Relaxed structures from a DFT study of gaseous LaCl2; name: lanthanum dichloride

They can include metastable forms and fragments. An ion may have rearranged or come apart. Learned potentials proposed many of the starting structures.

The neutral form of LaCl2 (2 Cl and 1 La atoms, doublet), relaxed in ωB97X-D3(BJ):
3
pbc="F F F"
La 0.373 0.761 0.306
Cl -2.017 0.077 0.94
Cl 1.644 -0.838 -1.246

The cation of LaCl2 (2 Cl and 1 La atoms, charge +1, singlet), relaxed in ωB97X-D3(BJ):
3
pbc="F F F"
La 0.423 0.811 0.278
Cl -1.862 0.087 0.936
Cl 1.439 -0.898 -1.214

The anion of LaCl2 (2 Cl and 1 La atoms, charge -1, singlet), relaxed in ωB97X-D3(BJ):
3
pbc="F F F"
La -0.311 -0.662 -0.288
Cl -1.865 0.784 1.282
Cl 2.176 -0.122 -0.994
